Relaxed structures from a DFT study of the Ga vacancy at the threading mixed (a+c) dislocation in GaN (P63mc)

They can include metastable forms and reference structures, such as a clean host or a free molecule. Learned potentials proposed many of the starting structures, and made any amorphous part.

The defect in the dipole's cell (Ga335N336, charge +2, net moment 1 μB), relaxed in r2SCAN:
671
Lattice="19.2073 -19.3712 2.4399 18.9034 19.3712 -3.2153 0 0 10.3674" pbc="T T T"
N 16.959 11.987 -1.868
N 21.726 9.212 -1.759
N 20.175 11.981 -1.754
N 23.343 11.994 -1.782
N 15.478 14.832 -1.82
N 18.725 14.765 -1.665
Ga 13.681 10.151 -1.553
N 21.919 14.762 -1.638
N 17.445 17.568 -1.461
Ga 28.07 7.459 -1.442
N 20.619 17.537 -1.443
Ga 16.9 10.11 -1.274
Ga 26.459 10.173 -1.343
Ga 15.342 12.934 -1.322
Ga 24.934 7.431 -1.159
Ga 23.307 10.162 -1.161
Ga 24.939 12.923 -1.175
Ga 18.561 7.346 -1.132
Ga 21.774 7.388 -1.065
Ga 20.122 10.131 -1.141
Ga 18.576 12.894 -1.13
Ga 21.776 12.908 -1.086
Ga 26.675 4.735 -1.044
Ga 17.152 15.691 -1.012
Ga 20.36 4.613 -0.896
Ga 23.546 4.65 -0.904
Ga 20.356 15.672 -0.945
Ga 35.293 0.992 -0.668
Ga 25.475 1.907 -0.66
Ga 28.612 2.076 -0.748
Ga 19.075 18.451 -0.73
Ga 32.143 1.304 -0.612
Ga 19.152 1.823 -0.613
Ga 22.315 1.864 -0.612
Ga 30.329 -0.569 -0.523
Ga 21.065 -0.927 -0.286
Ga 24.226 -0.895 -0.308
Ga 27.369 -0.823 -0.325
N 7.059 4.638 -0.289
N 32.373 4.88 -0.242
Ga 12.85 0.547 -0.129
Ga 34.066 3.801 -0.142
N 10.343 4.573 -0.118
N 8.852 7.389 -0.068
Ga 26.215 -3.647 0.027
Ga 9.875 0.849 0.026
Ga 3.548 0.923 0.036
Ga 6.718 0.918 0.03
N 31.318 -4.406 0.124
N 10.522 10.197 0.096
Ga 29.489 -3.594 0.246
N 12.119 7.316 0.217
Ga 16.798 -3.789 0.317
Ga 5.42 3.696 0.25
Ga 8.64 3.666 0.324
N 13.716 4.405 0.4
N 30.108 4.714 0.432
Ga 7.198 6.465 0.446
N 13.726 10.168 0.42
N 28.053 7.433 0.501
Ga 11.921 3.577 0.552
Ga 10.423 6.408 0.635
N 15.34 7.274 0.593
N 26.431 10.171 0.602
N 15.378 12.958 0.646
Ga 31.277 -6.313 0.726
N 12.207 -4.754 0.732
N 31.433 4.42 0.727
N 16.927 10.114 0.692
Ga 15.404 -6.567 0.837
N 18.587 7.324 0.832
N 24.946 7.403 0.79
N 20.13 10.129 0.817
N 23.3 10.159 0.79
N 18.577 12.912 0.83
N 24.901 12.943 0.773
N 10.648 -7.423 0.899
N 17.154 4.5 0.936
N 26.765 4.685 0.901
Ga 29.698 6.622 0.929
N 21.794 7.368 0.891
Ga 12.083 9.194 0.864
N 21.756 12.924 0.868
N 17.13 15.722 0.95
N 33.483 -1.676 0.978
N 23.599 4.619 1.049
Ga 13.677 6.282 1.016
N 20.321 15.702 1.012
Ga 13.856 -9.24 1.083
N 20.404 4.578 1.065
Ga 28.045 9.281 1.09
Ga 13.7 12.039 1.07
Ga 13.85 -4.036 1.189
Ga 33.121 -3.561 1.229
N 28.674 2 1.201
Ga 15.284 9.164 1.189
N 19.029 18.493 1.223
N 7.556 -7.386 1.253
Ga 12.281 -6.559 1.345
N 9.224 -4.656 1.271
N 35.32 1.028 1.29
N 32.188 1.325 1.334
N 19.186 1.78 1.346
N 22.356 1.835 1.345
N 25.523 1.878 1.299
Ga 16.939 11.972 1.348
N 30.302 -0.612 1.415
N 16.023 1.632 1.355
Ga 16.966 6.396 1.41
Ga 26.55 6.533 1.382
Ga 18.52 9.194 1.41
Ga 24.896 9.25 1.37
Ga 15.454 14.784 1.392
Ga 10.702 -9.213 1.526
N 6.157 -4.605 1.498
Ga 28.346 3.809 1.523
Ga 21.729 9.224 1.47
Ga 20.162 11.974 1.472
Ga 23.344 11.993 1.45
N 11.197 -1.973 1.562
N 24.256 -0.921 1.647
N 27.384 -0.852 1.627
Ga 15.63 3.504 1.598
Ga 20.211 6.448 1.563
Ga 23.401 6.479 1.551
Ga 18.703 14.74 1.557
Ga 21.901 14.747 1.591
N 8.05 -1.843 1.68
N 14.762 -1.367 1.701
N 17.913 -1.055 1.725
N 21.094 -0.963 1.671
Ga 35.139 -0.866 1.717
Ga 25.21 3.733 1.719
Ga 9.164 -6.487 1.791
N 4.886 -1.829 1.752
N 12.835 0.577 1.801
Ga 18.837 3.652 1.755
Ga 22.038 3.699 1.789
N 34.075 3.852 1.772
Ga 17.423 17.527 1.763
Ga 20.593 17.512 1.784
Ga 10.828 -3.808 1.852
N 23.039 -3.712 1.948
Ga 32.131 -0.621 1.862
N 19.881 -3.747 2.021
N 26.246 -3.678 1.989
N 3.573 0.946 1.991
N 6.743 0.945 1.985
N 9.89 0.889 1.977
Ga 27.148 1.017 2.021
Ga 30.305 1.28 1.969
N 23.035 -14.729 2.109
Ga 7.761 -3.698 2.135
Ga 17.681 0.831 2.109
Ga 20.818 0.911 2.09
Ga 23.979 0.949 2.068
Ga 33.821 1.98 2.09
N 19.843 -14.722 2.168
N 24.811 -11.975 2.243
N 21.623 -6.488 2.186
N 24.816 -6.464 2.17
N 29.505 -3.588 2.189
Ga 14.657 0.581 2.248
N 5.445 3.722 2.209
N 16.672 -14.647 2.336
N 21.608 -11.984 2.255
N 20.085 -9.247 2.35
N 23.26 -9.23 2.254
N 26.48 -9.208 2.316
N 28.055 -6.416 2.323
N 16.778 -3.874 2.254
Ga 4.625 -3.687 2.251
N 8.671 3.702 2.286
N 18.451 -11.968 2.413
N 18.477 -6.531 2.369
Ga 19.562 -1.882 2.443
Ga 22.722 -1.843 2.391
Ga 25.882 -1.802 2.387
Ga 29.033 -1.716 2.357
Ga 12.873 -1.383 2.403
Ga 9.697 -0.993 2.382
Ga 6.511 -0.924 2.445
N 7.22 6.487 2.406
Ga 19.579 -18.445 2.501
Ga 16.395 -2.026 2.532
Ga 3.337 -0.921 2.477
N 11.954 3.599 2.51
N 16.938 -9.241 2.612
Ga 32.563 4.73 2.561
N 10.459 6.429 2.602
Ga 21.437 -15.684 2.703
N 15.328 -11.901 2.721
N 31.343 -6.308 2.703
Ga 21.495 -4.624 2.689
Ga 24.669 -4.592 2.668
Ga 11.558 1.705 2.71
Ga 2.025 1.847 2.713
Ga 8.375 1.822 2.718
Ga 5.197 1.853 2.699
Ga 18.269 -15.668 2.797
Ga 23.206 -12.912 2.839
Ga 23.235 -7.377 2.84
N 15.347 -6.543 2.775
Ga 27.923 -4.522 2.797
N 12.119 9.191 2.837
Ga 20.044 -12.921 2.922
Ga 21.689 -10.157 2.928
Ga 24.866 -10.134 2.905
Ga 20.089 -7.409 2.946
Ga 26.437 -7.341 2.898
Ga 18.394 -4.675 2.857
Ga 7.083 4.613 2.932
N 29.59 6.554 2.87
Ga 28.08 -10.123 3.032
N 13.795 -9.21 3.023
N 13.732 -3.77 3.009
N 13.741 6.295 2.994
N 27.986 9.262 3.034
N 13.721 12.057 3.044
Ga 16.92 -12.876 3.146
Ga 18.549 -10.158 3.107
Ga 29.678 -7.289 3.138
Ga 10.351 4.531 3.095
Ga 8.843 7.373 3.148
N 12.211 -11.819 3.236
Ga 16.975 -7.422 3.234
N 33.115 -3.542 3.188
N 15.315 9.165 3.161
N 12.216 -6.51 3.284
Ga 15.325 -4.702 3.332
N 26.491 6.486 3.33
N 24.869 9.23 3.318
Ga 10.488 10.181 3.308
N 16.958 11.989 3.316
Ga 15.426 -10.105 3.447
Ga 31.371 -4.452 3.359
N 28.192 3.754 3.442
N 16.993 6.376 3.376
Ga 12.079 7.29 3.427
N 18.536 9.191 3.371
N 21.725 9.211 3.424
N 20.174 11.982 3.43
N 23.343 11.994 3.401
N 15.476 14.838 3.364
N 10.638 -9.18 3.466
N 15.555 3.52 3.532
N 20.202 6.424 3.521
N 23.368 6.445 3.502
N 18.724 14.768 3.519
N 21.918 14.763 3.546
Ga 13.843 -12.666 3.613
Ga 13.763 4.417 3.64
Ga 13.681 10.152 3.63
Ga 13.85 -7.407 3.678
N 9.102 -6.45 3.734
N 35.092 -0.822 3.67
N 18.792 3.622 3.713
N 21.981 3.656 3.744
N 25.116 3.678 3.668
N 20.617 17.537 3.741
N 17.439 17.574 3.724
N 10.734 -3.729 3.787
N 32.069 -0.592 3.802
Ga 15.303 7.283 3.803
Ga 28.029 7.52 3.757
Ga 26.449 10.187 3.843
Ga 12.275 -10.031 3.902
N 30.323 1.429 3.917
Ga 29.451 5.014 3.866
Ga 16.899 10.111 3.909
Ga 15.341 12.937 3.862
Ga 12.354 -4.703 3.978
N 20.77 0.863 4.044
N 23.928 0.899 4.024
N 27.114 0.99 3.98
N 33.825 2.063 4.026
Ga 24.922 7.433 4.028
Ga 20.121 10.131 4.043
Ga 23.305 10.163 4.023
Ga 24.936 12.927 4.008
Ga 10.709 -7.38 4.145
N 7.695 -3.652 4.08
N 17.633 0.792 4.059
Ga 17.099 4.553 4.148
Ga 26.61 4.719 4.146
Ga 18.56 7.347 4.051
Ga 21.771 7.388 4.119
Ga 18.575 12.896 4.054
Ga 21.775 12.909 4.098
N 4.576 -3.653 4.202
Ga 33.462 -1.756 4.2
N 14.621 0.553 4.181
Ga 17.151 15.696 4.173
Ga 20.355 15.672 4.239
N 22.674 -1.892 4.345
N 25.84 -1.848 4.342
N 28.971 -1.752 4.303
N 12.823 -1.318 4.339
N 9.639 -0.945 4.341
Ga 20.355 4.612 4.286
Ga 23.53 4.647 4.279
N 19.512 -1.937 4.398
N 3.285 -0.882 4.431
N 6.452 -0.88 4.4
N 19.601 -18.417 4.457
Ga 7.582 -7.38 4.49
Ga 9.251 -4.672 4.515
N 16.393 -2.107 4.483
Ga 35.329 0.961 4.529
Ga 32.212 1.223 4.541
Ga 25.471 1.901 4.533
Ga 28.62 2.068 4.459
Ga 19.073 18.452 4.453
N 21.445 -4.665 4.641
N 24.645 -4.623 4.628
Ga 15.994 1.713 4.577
Ga 19.152 1.823 4.57
Ga 22.313 1.862 4.573
N 32.354 4.665 4.56
N 21.456 -15.659 4.657
N 18.282 -15.637 4.747
Ga 6.15 -4.617 4.732
Ga 30.327 -0.541 4.685
N 11.496 1.785 4.668
N 1.975 1.887 4.667
N 5.151 1.891 4.654
N 8.334 1.868 4.674
N 23.213 -12.894 4.794
N 23.215 -7.391 4.794
N 18.315 -4.737 4.803
N 27.92 -4.558 4.767
Ga 11.144 -2.056 4.796
N 20.03 -12.905 4.871
N 21.671 -10.155 4.879
N 24.871 -10.127 4.862
N 20.04 -7.431 4.893
N 26.444 -7.351 4.862
Ga 8.018 -1.872 4.907
Ga 14.735 -1.278 4.938
Ga 17.889 -0.993 4.948
Ga 21.064 -0.929 4.898
Ga 24.223 -0.898 4.877
Ga 27.363 -0.821 4.861
Ga 34.078 3.781 4.917
N 7.061 4.639 4.895
N 28.104 -10.118 4.998
Ga 4.858 -1.85 4.98
N 16.878 -12.86 5.088
N 18.504 -10.163 5.052
N 29.715 -7.298 5.112
Ga 12.85 0.547 5.054
N 10.344 4.573 5.066
N 8.853 7.39 5.115
Ga 18.068 -17.508 5.209
N 16.897 -7.464 5.177
Ga 23.012 -3.684 5.175
Ga 26.215 -3.645 5.212
Ga 9.875 0.849 5.209
Ga 3.553 0.921 5.22
Ga 6.72 0.918 5.214
Ga 23.08 -14.754 5.337
N 15.201 -4.797 5.27
N 31.318 -4.406 5.304
Ga 19.865 -3.71 5.254
N 10.522 10.198 5.28
Ga 19.916 -14.759 5.399
N 15.351 -10.153 5.391
Ga 21.622 -6.465 5.418
Ga 24.798 -6.441 5.396
Ga 29.495 -3.598 5.434
Ga 5.423 3.696 5.434
N 12.119 7.317 5.401
N 13.746 -12.777 5.537
Ga 21.645 -11.995 5.488
Ga 24.825 -11.983 5.469
Ga 23.269 -9.221 5.483
Ga 26.468 -9.203 5.538
Ga 28.02 -6.398 5.542
Ga 16.797 -3.789 5.502
Ga 8.641 3.666 5.507
Ga 16.815 -14.703 5.587
Ga 18.512 -11.988 5.649
Ga 20.114 -9.239 5.587
N 13.766 -7.459 5.617
Ga 18.497 -6.505 5.612
N 13.716 4.404 5.584
Ga 7.198 6.465 5.629
N 13.726 10.17 5.603
Ga 11.921 3.577 5.736
N 29.559 4.836 5.69
N 28.013 7.476 5.692
N 12.2 -10.101 5.839
Ga 10.423 6.409 5.819
N 15.338 7.275 5.776
N 26.417 10.188 5.786
N 15.377 12.962 5.829
Ga 16.987 -9.255 5.859
Ga 31.278 -6.312 5.91
N 12.208 -4.748 5.916
Ga 31.177 3.929 5.898
N 16.925 10.116 5.875
Ga 15.414 -11.955 6.002
Ga 15.403 -6.564 6.021
N 18.582 7.325 6.015
N 24.919 7.416 5.971
Ga 12.083 9.195 6.048
N 20.126 10.132 6
N 23.291 10.165 5.973
N 18.575 12.916 6.014
N 24.897 12.95 5.957
N 10.645 -7.411 6.083
N 17.147 4.5 6.119
N 26.631 4.686 6.084
N 21.782 7.372 6.074
N 21.753 12.928 6.052
N 17.128 15.731 6.135
N 33.473 -1.661 6.164
N 20.388 4.578 6.248
N 23.554 4.621 6.232
Ga 13.676 6.282 6.199
Ga 29.636 6.663 6.229
N 20.319 15.707 6.196
Ga 13.856 -9.235 6.268
Ga 28.026 9.303 6.292
Ga 13.7 12.04 6.254
N 7.554 -7.379 6.434
Ga 13.851 -4.029 6.376
Ga 33.122 -3.552 6.419
N 28.65 2.032 6.403
Ga 15.283 9.165 6.373
N 19.028 18.5 6.407
Ga 12.3 -11.865 6.497
Ga 12.281 -6.552 6.529
N 9.222 -4.651 6.455
N 35.318 1.037 6.489
N 32.192 1.355 6.469
N 16.021 1.631 6.539
N 19.183 1.778 6.53
N 22.349 1.833 6.53
N 25.509 1.878 6.489
Ga 16.938 11.974 6.532
N 30.292 -0.555 6.607
Ga 16.963 6.396 6.593
Ga 26.515 6.541 6.567
Ga 18.518 9.195 6.593
Ga 24.885 9.258 6.557
Ga 23.341 11.998 6.635
Ga 15.455 14.789 6.576
Ga 10.698 -9.194 6.718
N 6.156 -4.602 6.681
N 11.195 -1.971 6.746
Ga 20.203 6.449 6.747
Ga 23.385 6.481 6.737
Ga 21.724 9.226 6.654
Ga 20.159 11.977 6.655
Ga 18.701 14.745 6.74
N 24.253 -0.926 6.831
N 27.378 -0.856 6.81
Ga 15.624 3.504 6.781
Ga 28.204 3.843 6.758
Ga 21.899 14.751 6.775
N 4.885 -1.828 6.936
N 8.049 -1.841 6.864
N 14.759 -1.372 6.885
N 17.91 -1.058 6.91
N 21.091 -0.967 6.855
Ga 35.133 -0.857 6.907
Ga 18.827 3.651 6.939
Ga 25.148 3.732 6.921
N 34.075 3.897 6.87
Ga 17.421 17.539 6.948
Ga 9.161 -6.48 6.977
Ga 10.828 -3.805 7.037
N 12.835 0.578 6.984
Ga 22.013 3.696 6.976
Ga 20.591 17.517 6.967
N 23.037 -3.715 7.132
Ga 32.117 -0.6 7.055
N 18.02 -17.46 7.164
N 19.878 -3.752 7.206
N 26.245 -3.679 7.173
N 3.573 0.946 7.175
N 6.743 0.945 7.169
N 9.89 0.89 7.161
Ga 27.147 1.013 7.205
Ga 30.325 1.381 7.222
N 19.856 -14.727 7.35
N 23.04 -14.728 7.292
Ga 7.759 -3.695 7.319
Ga 17.678 0.829 7.293
Ga 20.814 0.907 7.274
Ga 23.972 0.942 7.253
Ga 33.812 2.033 7.258
N 21.607 -11.985 7.439
N 24.811 -11.975 7.426
N 23.259 -9.231 7.437
N 21.62 -6.491 7.369
N 24.815 -6.465 7.353
N 16.775 -3.88 7.439
Ga 4.624 -3.686 7.435
N 29.507 -3.577 7.37
Ga 14.657 0.58 7.432
N 5.446 3.722 7.393
N 16.724 -14.658 7.521
N 20.08 -9.251 7.534
N 26.48 -9.207 7.499
N 28.056 -6.412 7.506
Ga 29.036 -1.7 7.535
N 8.671 3.702 7.47
N 18.445 -11.974 7.594
N 18.47 -6.541 7.555
Ga 19.559 -1.886 7.627
Ga 22.719 -1.846 7.575
Ga 25.88 -1.804 7.574
Ga 12.869 -1.379 7.587
Ga 9.696 -0.992 7.566
Ga 6.51 -0.923 7.629
N 7.221 6.487 7.59
Ga 19.591 -18.453 7.684
Ga 16.393 -2.031 7.717
Ga 3.336 -0.921 7.661
N 11.954 3.599 7.693
N 31.126 3.711 7.742
N 16.921 -9.266 7.8
N 10.46 6.429 7.786
Ga 21.446 -15.685 7.887
N 15.293 -11.966 7.94
N 31.344 -6.305 7.887
Ga 21.493 -4.626 7.873
Ga 24.669 -4.593 7.852
Ga 11.558 1.706 7.894
Ga 2.025 1.847 7.897
Ga 8.375 1.822 7.902
Ga 5.197 1.853 7.883
Ga 18.293 -15.681 7.988
Ga 23.206 -12.912 8.023
Ga 23.234 -7.378 8.023
N 15.343 -6.555 7.959
Ga 18.391 -4.683 8.042
Ga 27.925 -4.516 7.982
Ga 32.675 4.681 8.016
N 12.119 9.19 8.02
Ga 20.043 -12.924 8.103
Ga 21.688 -10.158 8.111
Ga 24.866 -10.133 8.088
Ga 20.086 -7.412 8.13
Ga 26.438 -7.34 8.082
Ga 7.083 4.613 8.116
N 29.594 6.527 8.142
Ga 28.08 -10.122 8.216
N 13.787 -9.23 8.205
N 13.733 -3.777 8.198
N 13.741 6.295 8.178
N 27.99 9.241 8.231
N 13.721 12.055 8.227
Ga 16.924 -12.894 8.34
Ga 18.545 -10.166 8.292
Ga 29.678 -7.287 8.322
Ga 10.351 4.531 8.279
Ga 8.844 7.373 8.332
N 15.315 9.164 8.345
N 12.195 -11.889 8.432
Ga 16.967 -7.44 8.418
N 33.117 -3.535 8.375
N 12.218 -6.517 8.467
Ga 15.323 -4.713 8.517
Ga 31.376 -4.45 8.547
N 26.486 6.492 8.508
N 24.869 9.231 8.503
Ga 10.488 10.18 8.492
Ga 15.403 -10.149 8.632
N 16.994 6.376 8.56
Ga 12.08 7.29 8.61
N 18.537 9.19 8.555
Ga 13.789 -12.868 8.737
N 10.644 -9.197 8.655
N 15.556 3.52 8.716
N 28.229 3.81 8.708
N 20.204 6.425 8.705
N 23.37 6.448 8.688
Ga 13.764 4.418 8.825
Ga 29.883 4.721 8.801
Ga 13.846 -7.425 8.862
N 9.106 -6.455 8.919
N 35.093 -0.801 8.858
N 18.795 3.623 8.899
N 21.989 3.66 8.933
N 25.14 3.696 8.873
N 10.735 -3.731 8.971
N 32.094 -0.555 8.988
Ga 15.304 7.283 8.987
Ga 12.28 -10.079 9.079
N 30.262 1.304 9.147
Ga 12.353 -4.71 9.162
N 17.634 0.792 9.243
N 20.77 0.864 9.228
N 23.928 0.902 9.209
N 27.105 0.985 9.162
N 33.774 2.139 9.22
Ga 10.713 -7.392 9.328
N 7.696 -3.653 9.265
Ga 17.101 4.554 9.332
N 4.574 -3.649 9.386
Ga 33.465 -1.737 9.383
N 14.622 0.553 9.365
N 22.675 -1.891 9.53
N 25.841 -1.849 9.528
N 28.966 -1.784 9.489
N 12.823 -1.318 9.523
N 9.639 -0.945 9.525
N 19.602 -18.417 9.641
N 19.513 -1.936 9.582
N 3.284 -0.879 9.615
N 6.452 -0.879 9.584
Ga 7.577 -7.37 9.678
Ga 9.252 -4.674 9.699
N 16.394 -2.107 9.668
N 21.46 -15.659 9.841
N 21.446 -4.664 9.825
N 24.645 -4.624 9.812
Ga 15.994 1.713 9.76
N 5.149 1.892 9.838
N 18.297 -15.64 9.938
Ga 6.148 -4.613 9.917
N 11.496 1.785 9.852
N 1.968 1.889 9.851
N 8.334 1.868 9.858
N 23.215 -12.894 9.977
N 24.871 -10.128 10.046
N 23.215 -7.391 9.978
N 26.443 -7.353 10.045
N 18.316 -4.737 9.986
N 27.918 -4.565 9.951
Ga 11.145 -2.058 9.979
N 20.036 -12.904 10.053
N 21.673 -10.154 10.062
N 20.042 -7.43 10.077
Ga 8.018 -1.872 10.091
Ga 14.735 -1.278 10.122
Ga 17.889 -0.992 10.131
N 18.508 -10.162 10.236
N 28.105 -10.119 10.182
Ga 4.857 -1.847 10.164
N 16.898 -12.86 10.278
N 29.716 -7.299 10.295
Ga 18.069 -17.507 10.397
N 16.899 -7.465 10.36
Ga 19.866 -3.709 10.437
Ga 23.013 -3.683 10.359
Ga 23.082 -14.754 10.521
N 15.204 -4.8 10.455
Ga 19.921 -14.757 10.585
N 15.352 -10.151 10.569
Ga 21.623 -6.464 10.601
Ga 24.799 -6.441 10.58
Ga 16.808 -14.709 10.745
N 13.762 -12.865 10.714
Ga 21.648 -11.994 10.671
Ga 24.826 -11.984 10.652
Ga 23.27 -9.221 10.667
Ga 26.468 -9.204 10.721
Ga 28.019 -6.4 10.726
Ga 18.52 -11.986 10.836
Ga 20.116 -9.238 10.77
N 13.768 -7.463 10.801
Ga 18.498 -6.504 10.793
N 12.215 -10.122 11.014
Ga 16.988 -9.256 11.037
Ga 15.406 -11.96 11.143
Ga 12.306 -11.893 11.669
N 18.003 -17.449 12.35
